Relaxed structures from a DFT study of Al on Ga's site at the threading edge (a-type) dislocation in GaN (P63mc)

They can include metastable forms and reference structures, such as a clean host or a free molecule. Learned potentials proposed many of the starting structures, and made any amorphous part.

Carriers that the clean core traps (340 Ga and 340 N atoms, charge -1, net moment 1 μB), relaxed in r2SCAN:
680
Lattice="27.1054 0 -0.0001 1.511 27.6512 -0.0001 0 0 10.3674" pbc="T T T"
Ga 19.521 1.546 0
Ga 16.191 1.607 0
Ga 22.857 1.597 0
Ga 12.82 1.77 0.002
Ga 26.247 1.756 0.002
Ga 2.556 1.939 0.002
Ga 9.426 1.95 0.002
Ga 5.995 2.125 -0.001
Ga 17.883 4.289 0
Ga 21.161 4.277 0
Ga 4.121 4.737 0.003
Ga 7.867 4.755 0.004
Ga 19.522 7.013 0
Ga 22.718 7.035 -0.001
Ga 16.336 7.074 -0.001
Ga 10.043 7.401 -0.001
Ga 17.975 9.809 0.001
Ga 21.074 9.776 0.001
Ga 14.911 9.942 0.002
Ga 24.163 9.852 0.002
Ga 27.195 10.043 0.002
Ga 11.896 10.13 0.003
Ga 8.969 10.416 -0.001
Ga 16.493 12.688 0
Ga 25.591 12.76 0
Ga 13.502 12.896 0.001
Ga 1.444 13.056 0
Ga 10.527 13.123 0.003
Ga 4.452 13.265 0.002
Ga 7.515 13.286 0.003
Ga 12.078 15.863 0.003
Ga 2.897 15.973 0.003
Ga 9.046 16.014 0.005
Ga 5.97 16.055 0.005
Ga 13.685 18.607 0.003
Ga 1.285 18.685 0.002
Ga 10.616 18.748 0.005
Ga 4.384 18.796 0.005
Ga 7.506 18.816 0.005
Ga 15.486 21.302 0.003
Ga 26.587 21.349 0.003
Ga 2.687 21.495 0.002
Ga 9.108 21.546 0.003
Ga 12.304 21.454 0.002
Ga 5.9 21.562 0.003
Ga 21.033 23.66 0.004
Ga 17.51 23.902 0.003
Ga 24.561 23.922 0.003
Ga 14.129 24.088 0.001
Ga 27.963 24.113 0.001
Ga 10.801 24.234 0.002
Ga 4.203 24.251 0.002
Ga 7.506 24.291 0.002
Ga 19.347 26.478 -0.001
Ga 22.718 26.481 -0.001
Ga 15.937 26.664 0.003
Ga 26.144 26.669 0.003
Ga 2.446 26.849 0.003
Ga 12.55 26.844 0.003
Ga 5.836 26.999 0.001
Ga 9.174 26.997 0.001
N 17.977 9.815 1.947
N 21.077 9.779 1.945
N 24.17 9.858 1.945
N 14.905 9.952 1.949
N 11.878 10.144 1.948
N 27.211 10.051 1.945
N 3.036 10.375 1.927
N 8.943 10.418 1.928
N 5.989 10.65 1.905
N 19.525 12.56 1.934
N 22.573 12.582 1.933
N 16.501 12.702 1.942
N 25.584 12.772 1.939
N 13.508 12.914 1.946
N 1.437 13.065 1.938
N 10.532 13.135 1.942
N 4.439 13.292 1.933
N 7.527 13.313 1.934
N 21.037 15.292 1.906
N 18.042 15.425 1.928
N 24.027 15.468 1.927
N 15.079 15.683 1.942
N 26.978 15.781 1.939
N 12.084 15.879 1.946
N 2.889 15.989 1.942
N 9.057 16.031 1.944
N 5.971 16.068 1.944
N 19.57 18.103 1.898
N 22.489 18.121 1.897
N 16.683 18.44 1.931
N 25.374 18.498 1.929
N 13.675 18.623 1.946
N 1.294 18.697 1.944
N 4.388 18.803 1.948
N 7.51 18.822 1.95
N 10.617 18.759 1.949
N 18.549 21.159 1.937
N 23.504 21.182 1.936
N 19.521 1.528 1.966
N 16.193 1.586 1.967
N 22.857 1.573 1.967
N 12.816 1.748 1.967
N 26.252 1.729 1.966
N 2.561 1.915 1.969
N 9.42 1.929 1.97
N 5.995 2.092 1.976
N 17.882 4.276 1.962
N 21.164 4.263 1.961
N 24.471 4.334 1.963
N 14.587 4.37 1.964
N 0.73 4.496 1.966
N 11.242 4.536 1.967
N 4.168 4.71 1.975
N 7.818 4.729 1.976
N 19.524 7.008 1.955
N 22.732 7.03 1.955
N 16.323 7.073 1.957
N 25.954 7.143 1.956
N 13.121 7.211 1.958
N 2.092 7.36 1.955
N 9.893 7.413 1.957
N 5.211 7.797 1.955
N 6.78 7.807 1.956
N 15.46 21.307 1.957
N 26.61 21.35 1.956
N 2.695 21.49 1.955
N 9.108 21.542 1.956
N 12.298 21.453 1.956
N 5.904 21.556 1.956
N 21.031 23.629 1.98
N 17.498 23.889 1.968
N 24.573 23.905 1.968
N 14.123 24.07 1.963
N 27.969 24.089 1.962
N 4.205 24.231 1.962
N 10.801 24.218 1.963
N 7.507 24.275 1.963
N 19.349 26.456 1.971
N 22.716 26.456 1.971
N 15.934 26.64 1.968
N 26.147 26.64 1.967
N 2.448 26.82 1.966
N 12.549 26.821 1.966
N 5.833 26.974 1.969
N 9.178 26.974 1.969
Ga 19.911 19.942 2.438
Ga 22.146 19.959 2.437
Ga 17.851 0.664 2.592
Ga 21.192 0.663 2.592
Ga 14.471 0.826 2.595
Ga 24.586 0.823 2.595
Ga 0.889 1.004 2.596
Ga 11.084 1.007 2.596
Ga 4.308 1.175 2.594
Ga 7.68 1.177 2.594
Ga 16.219 3.434 2.594
Ga 19.52 3.375 2.594
Ga 22.829 3.419 2.593
Ga 12.882 3.588 2.595
Ga 26.184 3.566 2.595
Ga 2.482 3.754 2.599
Ga 9.499 3.771 2.599
Ga 5.995 3.97 2.6
Ga 17.909 6.12 2.594
Ga 21.134 6.105 2.594
Ga 14.687 6.215 2.594
Ga 24.372 6.176 2.593
Ga 0.527 6.333 2.593
Ga 11.45 6.378 2.594
Ga 3.817 6.533 2.595
Ga 8.175 6.555 2.597
Ga 19.52 8.849 2.595
Ga 16.403 8.916 2.596
Ga 22.649 8.87 2.595
Ga 25.755 8.981 2.597
Ga 13.325 9.056 2.598
Ga 1.7 9.187 2.599
Ga 10.292 9.246 2.6
Ga 4.611 9.554 2.593
Ga 7.378 9.57 2.593
Ga 21.057 11.612 2.591
Ga 17.98 11.651 2.593
Ga 24.13 11.693 2.593
Ga 14.945 11.798 2.595
Ga 27.151 11.896 2.594
Ga 11.947 11.997 2.595
Ga 3.007 12.198 2.595
Ga 8.973 12.24 2.596
Ga 5.988 12.406 2.595
Ga 19.514 14.384 2.583
Ga 22.572 14.405 2.583
Ga 16.499 14.54 2.59
Ga 25.582 14.608 2.589
Ga 13.524 14.766 2.592
Ga 1.437 14.899 2.592
Ga 10.529 14.968 2.596
Ga 4.447 15.098 2.597
Ga 7.507 15.119 2.598
Ga 21.037 17.096 2.558
Ga 18.056 17.252 2.575
Ga 24.014 17.295 2.575
Ga 15.128 17.533 2.588
Ga 26.939 17.621 2.588
Ga 12.112 17.718 2.594
Ga 2.864 17.813 2.595
Ga 5.953 17.89 2.596
Ga 9.051 17.855 2.596
Ga 16.959 20.261 2.589
Ga 25.105 20.312 2.589
Ga 1.134 20.52 2.593
Ga 13.84 20.454 2.592
Ga 4.315 20.63 2.594
Ga 10.683 20.589 2.593
Ga 7.504 20.651 2.594
Ga 19.147 22.902 2.589
Ga 22.918 22.921 2.589
Ga 15.752 23.121 2.587
Ga 26.328 23.159 2.587
Ga 2.569 23.316 2.59
Ga 12.426 23.283 2.59
Ga 5.866 23.388 2.592
Ga 9.142 23.376 2.592
Ga 21.031 25.528 2.587
Ga 17.595 25.715 2.594
Ga 24.476 25.728 2.594
Ga 14.202 25.899 2.594
Ga 27.889 25.915 2.594
Ga 4.17 26.067 2.593
Ga 7.506 26.116 2.593
Ga 10.834 26.057 2.593
N 17.913 6.124 4.548
N 21.128 6.111 4.547
N 14.711 6.215 4.547
N 24.348 6.18 4.546
N 0.447 6.324 4.543
N 11.534 6.364 4.545
N 3.561 6.491 4.524
N 8.438 6.511 4.525
N 19.516 8.841 4.539
N 16.404 8.904 4.54
N 22.643 8.861 4.538
N 13.341 9.04 4.54
N 25.741 8.968 4.537
N 1.662 9.166 4.534
N 10.333 9.222 4.537
N 4.539 9.538 4.505
N 7.454 9.555 4.506
N 17.969 11.63 4.532
N 21.056 11.594 4.53
N 24.14 11.673 4.531
N 14.938 11.78 4.537
N 27.159 11.879 4.534
N 11.942 11.976 4.539
N 3.004 12.191 4.526
N 8.979 12.233 4.528
N 5.99 12.37 4.516
N 19.5 14.35 4.515
N 22.588 14.371 4.515
N 16.491 14.525 4.529
N 25.593 14.595 4.527
N 13.514 14.744 4.537
N 1.447 14.887 4.532
N 10.521 14.955 4.537
N 4.455 15.08 4.531
N 7.5 15.101 4.532
N 21.039 17.013 4.474
N 18.078 17.245 4.504
N 23.996 17.289 4.504
N 15.141 17.515 4.535
N 26.927 17.609 4.532
N 12.114 17.706 4.541
N 2.861 17.804 4.538
N 9.047 17.846 4.541
N 5.951 17.883 4.54
N 20.243 19.861 4.499
N 21.817 19.872 4.499
N 17.115 20.248 4.543
N 24.952 20.302 4.542
N 13.89 20.45 4.55
N 28.192 20.52 4.548
N 4.301 20.634 4.548
N 10.695 20.589 4.549
N 7.502 20.654 4.548
N 17.846 0.693 4.56
N 21.196 0.694 4.56
N 14.47 0.851 4.559
N 24.586 0.853 4.558
N 0.888 1.033 4.56
N 11.084 1.031 4.56
N 4.313 1.209 4.564
N 7.675 1.208 4.565
N 19.519 3.393 4.555
N 22.828 3.44 4.555
N 16.218 3.451 4.555
N 12.889 3.603 4.556
N 26.177 3.585 4.555
N 2.47 3.768 4.563
N 9.512 3.782 4.564
N 5.996 4.03 4.576
N 19.204 22.939 4.561
N 22.863 22.959 4.56
N 15.774 23.133 4.556
N 26.306 23.175 4.555
N 2.561 23.333 4.554
N 12.432 23.296 4.554
N 5.864 23.403 4.553
N 9.142 23.389 4.554
N 21.032 25.573 4.566
N 17.601 25.739 4.562
N 24.471 25.755 4.561
N 14.203 25.922 4.558
N 27.887 25.943 4.558
N 4.172 26.095 4.559
N 7.505 26.138 4.558
N 10.831 26.081 4.559
Ga 4.884 7.715 5.089
Ga 7.111 7.73 5.091
Ga 19.521 1.547 5.184
Ga 16.191 1.608 5.185
Ga 22.858 1.598 5.185
Ga 12.821 1.768 5.186
Ga 26.246 1.754 5.186
Ga 2.555 1.937 5.186
Ga 9.427 1.948 5.186
Ga 5.995 2.124 5.183
Ga 17.883 4.29 5.183
Ga 21.161 4.278 5.183
Ga 14.594 4.383 5.182
Ga 24.463 4.352 5.182
Ga 0.709 4.51 5.181
Ga 11.264 4.545 5.18
Ga 4.12 4.736 5.187
Ga 7.867 4.754 5.188
Ga 19.522 7.014 5.183
Ga 22.718 7.036 5.183
Ga 16.336 7.075 5.183
Ga 25.908 7.147 5.181
Ga 13.168 7.209 5.181
Ga 1.944 7.353 5.182
Ga 10.044 7.401 5.183
Ga 17.975 9.81 5.185
Ga 21.074 9.777 5.184
Ga 14.912 9.945 5.186
Ga 24.164 9.854 5.186
Ga 27.193 10.046 5.186
Ga 11.897 10.131 5.187
Ga 3.012 10.376 5.182
Ga 8.969 10.416 5.183
Ga 5.99 10.575 5.171
Ga 19.52 12.55 5.183
Ga 22.579 12.572 5.183
Ga 16.498 12.697 5.183
Ga 25.587 12.768 5.183
Ga 13.503 12.898 5.185
Ga 1.442 13.059 5.184
Ga 10.528 13.124 5.187
Ga 4.451 13.266 5.186
Ga 7.515 13.286 5.187
Ga 21.038 15.267 5.178
Ga 18.055 15.429 5.177
Ga 24.017 15.474 5.177
Ga 15.08 15.667 5.183
Ga 26.979 15.77 5.183
Ga 12.081 15.864 5.188
Ga 2.894 15.974 5.187
Ga 9.047 16.015 5.189
Ga 5.969 16.056 5.188
Ga 19.651 18.102 5.161
Ga 22.412 18.12 5.163
Ga 16.734 18.416 5.187
Ga 25.326 18.478 5.187
Ga 13.7 18.605 5.188
Ga 1.271 18.683 5.188
Ga 10.623 18.747 5.19
Ga 4.378 18.796 5.189
Ga 7.507 18.816 5.189
Ga 18.855 21.099 5.18
Ga 23.204 21.122 5.179
Ga 15.568 21.286 5.181
Ga 26.506 21.333 5.18
Ga 12.333 21.449 5.185
Ga 2.66 21.49 5.185
Ga 9.115 21.544 5.187
Ga 5.894 21.56 5.186
Ga 21.031 23.686 5.192
Ga 17.526 23.888 5.19
Ga 24.546 23.907 5.19
Ga 14.141 24.077 5.185
Ga 27.95 24.101 5.186
Ga 4.199 24.246 5.185
Ga 10.806 24.229 5.185
Ga 7.506 24.288 5.186
Ga 19.347 26.483 5.184
Ga 22.718 26.485 5.184
Ga 15.941 26.658 5.187
Ga 26.139 26.663 5.187
Ga 2.443 26.844 5.186
Ga 12.553 26.84 5.186
Ga 5.835 26.997 5.185
Ga 9.175 26.995 5.185
N 19.521 1.528 7.149
N 26.252 1.729 7.15
N 17.882 4.277 7.145
N 21.164 4.263 7.145
N 24.471 4.334 7.146
N 14.587 4.37 7.147
N 0.73 4.496 7.149
N 19.524 7.008 7.139
N 22.732 7.03 7.139
N 16.323 7.073 7.14
N 25.954 7.143 7.14
N 13.121 7.211 7.142
N 2.092 7.36 7.139
N 9.893 7.413 7.14
N 5.211 7.797 7.138
N 6.78 7.807 7.139
N 17.977 9.815 7.13
N 21.077 9.779 7.129
N 24.17 9.858 7.129
N 14.906 9.952 7.133
N 11.878 10.144 7.132
N 27.211 10.052 7.128
N 3.036 10.375 7.111
N 8.943 10.418 7.112
N 5.989 10.65 7.088
N 19.525 12.561 7.118
N 22.573 12.582 7.117
N 16.501 12.702 7.124
N 25.583 12.773 7.121
N 13.507 12.914 7.13
N 1.437 13.066 7.122
N 10.532 13.135 7.126
N 4.439 13.292 7.117
N 7.527 13.313 7.118
N 21.037 15.295 7.098
N 18.043 15.426 7.108
N 24.026 15.47 7.107
N 15.079 15.684 7.127
N 26.978 15.782 7.123
N 12.084 15.879 7.129
N 2.889 15.989 7.125
N 9.057 16.031 7.128
N 5.971 16.068 7.127
N 19.57 18.106 7.063
N 22.488 18.125 7.064
N 16.685 18.44 7.122
N 25.371 18.498 7.12
N 13.677 18.622 7.129
N 1.292 18.696 7.127
N 4.387 18.802 7.132
N 7.51 18.822 7.133
N 10.618 18.759 7.133
N 18.573 21.151 7.093
N 23.478 21.173 7.093
N 15.468 21.307 7.125
N 26.603 21.349 7.123
N 2.693 21.489 7.135
N 9.109 21.542 7.139
N 12.3 21.453 7.136
N 5.903 21.556 7.138
N 14.124 24.069 7.145
N 27.968 24.088 7.145
N 4.205 24.23 7.146
N 10.801 24.217 7.146
N 7.507 24.275 7.146
N 2.448 26.82 7.149
N 12.549 26.82 7.15
N 16.193 1.586 7.151
N 22.857 1.573 7.151
N 12.817 1.748 7.151
N 2.561 1.915 7.153
N 9.42 1.929 7.153
N 5.995 2.092 7.16
N 11.242 4.536 7.151
N 4.168 4.71 7.158
N 7.818 4.729 7.159
N 21.031 23.63 7.169
N 17.499 23.885 7.153
N 24.572 23.9 7.153
N 19.349 26.455 7.156
N 22.715 26.456 7.156
N 15.935 26.639 7.151
N 26.146 26.639 7.151
N 5.833 26.974 7.152
N 9.178 26.974 7.152
Ga 21.036 17.107 7.744
Ga 19.906 19.932 7.729
Ga 22.151 19.95 7.734
Ga 17.851 0.664 7.777
Ga 21.191 0.663 7.777
Ga 14.471 0.825 7.778
Ga 24.586 0.822 7.778
Ga 0.889 1.004 7.78
Ga 11.084 1.006 7.779
Ga 4.308 1.175 7.777
Ga 7.68 1.177 7.777
Ga 16.219 3.434 7.777
Ga 19.52 3.375 7.777
Ga 22.829 3.419 7.777
Ga 12.882 3.588 7.778
Ga 26.184 3.565 7.778
Ga 2.482 3.753 7.783
Ga 9.499 3.771 7.783
Ga 5.995 3.97 7.783
Ga 17.909 6.12 7.778
Ga 21.134 6.105 7.777
Ga 14.687 6.215 7.778
Ga 24.372 6.176 7.777
Ga 0.527 6.333 7.777
Ga 11.45 6.377 7.777
Ga 3.817 6.533 7.779
Ga 8.175 6.555 7.78
Ga 19.52 8.849 7.778
Ga 16.403 8.916 7.78
Ga 22.649 8.87 7.779
Ga 25.755 8.981 7.781
Ga 13.325 9.056 7.782
Ga 1.699 9.187 7.783
Ga 10.292 9.246 7.784
Ga 4.611 9.554 7.777
Ga 7.378 9.57 7.777
Ga 21.057 11.613 7.775
Ga 17.98 11.651 7.777
Ga 24.13 11.694 7.776
Ga 14.946 11.799 7.778
Ga 27.151 11.896 7.777
Ga 11.947 11.997 7.779
Ga 3.007 12.198 7.778
Ga 8.973 12.24 7.779
Ga 5.988 12.406 7.779
Ga 19.512 14.385 7.769
Ga 22.574 14.406 7.768
Ga 16.5 14.54 7.773
Ga 25.581 14.609 7.772
Ga 13.524 14.766 7.777
Ga 1.437 14.899 7.777
Ga 10.529 14.968 7.779
Ga 4.447 15.098 7.781
Ga 7.507 15.119 7.781
Ga 18.064 17.254 7.766
Ga 24.006 17.297 7.767
Ga 15.129 17.533 7.776
Ga 26.938 17.621 7.776
Ga 12.112 17.718 7.778
Ga 2.863 17.813 7.779
Ga 5.953 17.89 7.78
Ga 9.051 17.855 7.78
Ga 16.966 20.268 7.769
Ga 25.097 20.319 7.768
Ga 1.13 20.521 7.77
Ga 13.844 20.456 7.769
Ga 4.314 20.63 7.775
Ga 10.684 20.589 7.774
Ga 7.504 20.652 7.776
Ga 19.146 22.89 7.781
Ga 22.919 22.909 7.781
Ga 15.751 23.118 7.77
Ga 26.329 23.156 7.771
Ga 2.569 23.315 7.773
Ga 12.426 23.282 7.773
Ga 5.866 23.388 7.775
Ga 9.142 23.375 7.775
Ga 21.031 25.525 7.776
Ga 17.596 25.712 7.776
Ga 24.476 25.725 7.776
Ga 14.202 25.898 7.776
Ga 27.889 25.915 7.776
Ga 4.17 26.067 7.776
Ga 7.506 26.116 7.776
Ga 10.834 26.057 7.776
N 19.769 19.808 9.649
N 17.847 0.691 9.745
N 21.195 0.691 9.744
N 14.469 0.855 9.742
N 24.587 0.857 9.741
N 0.89 1.037 9.743
N 11.082 1.035 9.744
N 4.314 1.211 9.748
N 7.674 1.21 9.748
N 19.519 3.392 9.739
N 22.827 3.439 9.738
N 16.219 3.451 9.739
N 12.889 3.604 9.739
N 26.177 3.587 9.739
N 2.47 3.77 9.747
N 9.512 3.784 9.747
N 17.913 6.124 9.731
N 21.128 6.111 9.731
N 14.711 6.214 9.731
N 24.347 6.18 9.73
N 0.447 6.324 9.727
N 11.534 6.364 9.728
N 3.561 6.491 9.708
N 8.438 6.512 9.709
N 19.516 8.84 9.723
N 16.404 8.903 9.724
N 22.643 8.861 9.722
N 13.34 9.038 9.723
N 25.741 8.967 9.721
N 1.663 9.164 9.718
N 10.333 9.222 9.72
N 4.54 9.537 9.689
N 7.454 9.554 9.69
N 17.969 11.629 9.716
N 21.056 11.593 9.714
N 24.14 11.671 9.715
N 14.934 11.774 9.72
N 27.163 11.873 9.717
N 11.94 11.974 9.723
N 3.006 12.189 9.71
N 8.978 12.232 9.712
N 5.99 12.369 9.699
N 19.499 14.35 9.7
N 22.589 14.371 9.7
N 16.478 14.509 9.711
N 25.605 14.58 9.71
N 13.509 14.741 9.721
N 1.452 14.883 9.716
N 10.519 14.954 9.72
N 4.457 15.079 9.715
N 7.5 15.1 9.716
N 21.038 17.035 9.664
N 18.039 17.207 9.692
N 24.034 17.252 9.693
N 15.12 17.51 9.719
N 26.948 17.603 9.717
N 12.103 17.703 9.724
N 2.871 17.801 9.721
N 9.044 17.844 9.724
N 5.953 17.881 9.723
N 22.288 19.832 9.653
N 16.959 20.266 9.72
N 25.108 20.322 9.718
N 1.138 20.523 9.727
N 13.837 20.453 9.728
N 4.316 20.634 9.73
N 10.678 20.589 9.73
N 7.501 20.654 9.731
N 15.752 23.144 9.741
N 26.329 23.187 9.74
N 2.571 23.338 9.738
N 12.423 23.3 9.738
N 5.867 23.405 9.737
N 9.139 23.391 9.737
N 17.593 25.749 9.743
N 24.478 25.766 9.743
N 14.198 25.931 9.741
N 27.893 25.952 9.741
N 4.175 26.099 9.742
N 7.505 26.14 9.741
N 10.828 26.085 9.742
N 5.996 4.031 9.759
N 19.166 22.941 9.751
N 22.902 22.964 9.75
N 21.032 25.56 9.753
Ga 4.885 7.714 10.273
Ga 7.111 7.73 10.275
Ga 19.61 18.091 10.345
Ga 22.451 18.116 10.344
Ga 14.594 4.383 10.366
Ga 24.463 4.352 10.366
Ga 0.709 4.51 10.364
Ga 11.264 4.545 10.364
Ga 25.908 7.146 10.365
Ga 13.168 7.208 10.365
Ga 1.945 7.352 10.366
Ga 3.012 10.375 10.365
Ga 5.99 10.574 10.355
Ga 19.52 12.55 10.366
Ga 22.578 12.572 10.366
Ga 21.038 15.279 10.351
Ga 18.039 15.412 10.362
Ga 24.032 15.457 10.362
Ga 15.076 15.664 10.365
Ga 26.983 15.767 10.364
Ga 16.713 18.421 10.355
Ga 25.345 18.483 10.354
Ga 18.674 21.113 10.362
Ga 23.386 21.138 10.361
